Relaxed structures: PtSe2 on CdPSe3

In the stack, the two sheets are strained by up to about 3% to share a cell.

The stack (Cd8P8Pt13Se50), relaxed in r2SCAN+rVV10:
79
Lattice="13.175 0 0 -6.5875 11.4098 0 0 0 23.7112" pbc="T T F"
Se -1.019 1.967 7.011
Se 5.569 1.967 7.011
Se 2.1 3.84 7.013
Se 8.687 3.838 7.01
Se -1.083 5.606 7.01
Se 5.507 5.604 7.01
Se -4.311 7.671 7.011
Se 2.274 7.67 7.009
Se -1.191 9.546 7.008
Se 5.393 9.546 7.01
Se -4.376 11.308 7.008
Se 2.213 11.309 7.013
P -0.002 3.805 7.642
P 6.588 3.803 7.643
P -3.29 9.509 7.638
P 3.292 9.506 7.642
Cd 3.294 1.902 8.714
Cd 9.881 1.903 8.717
Cd 0.001 7.607 8.716
Cd 6.587 7.605 8.712
Cd 0 0.001 8.833
Cd 6.588 0 8.835
Cd -3.294 5.704 8.835
Cd 3.294 5.705 8.835
P -0.006 3.806 9.9
P 6.589 3.802 9.904
P -3.288 9.512 9.894
P 3.293 9.504 9.899
Se 1.074 2.006 10.537
Se 7.664 1.998 10.549
Se -2.108 3.763 10.541
Se 4.486 3.777 10.543
Se 1.013 5.641 10.546
Se 7.617 5.637 10.537
Se -2.203 7.717 10.539
Se 4.382 7.699 10.528
Se -5.388 9.471 10.526
Se 1.195 9.465 10.544
Se 4.31 11.337 10.544
Se -2.278 11.36 10.525
Se 11.463 0.764 14.044
Se 1.84 1.627 14.047
Se 5.381 2.505 14.036
Se 8.925 3.391 14.032
Se -0.7 4.266 14.037
Se 2.847 5.143 14.032
Se 6.383 6.022 14.039
Se -3.245 6.893 14.038
Se 0.308 7.775 14.031
Se 3.854 8.661 14.042
Se -2.224 10.402 14.046
Se 1.324 11.292 14.033
Se 7.397 9.532 14.055
Pt 0.311 0.172 15.391
Pt 3.861 1.044 15.39
Pt 7.406 1.925 15.382
Pt 10.952 2.808 15.385
Pt 1.325 3.682 15.382
Pt 4.868 4.556 15.382
Pt 8.414 5.435 15.383
Pt -1.21 6.314 15.38
Pt 2.336 7.192 15.38
Pt 5.879 8.069 15.39
Pt -3.745 8.943 15.389
Pt -0.194 9.822 15.381
Pt 3.35 10.706 15.383
Se 5.891 0.46 16.732
Se 9.432 1.345 16.732
Se -0.196 2.224 16.732
Se 3.352 3.094 16.731
Se 6.895 3.971 16.731
Se -2.733 4.854 16.729
Se 0.817 5.729 16.727
Se 4.359 6.602 16.731
Se 7.907 7.48 16.733
Se -1.715 8.361 16.728
Se 1.833 9.24 16.728
Se 5.374 10.12 16.733
Se -4.248 10.992 16.734
